Relaxed crystal structures

Li2GeSi (P4/mmm), relaxed in r2SCAN:
{"group": "P4/mmm", "cell": {"a": 3.765, "c": 4.129}, "sites": [["Si", "1a", 0, 0, 0], ["Ge", "1c", 0.5, 0.5, 0], ["Li", "2e", 0, 0.5, 0.5]]}
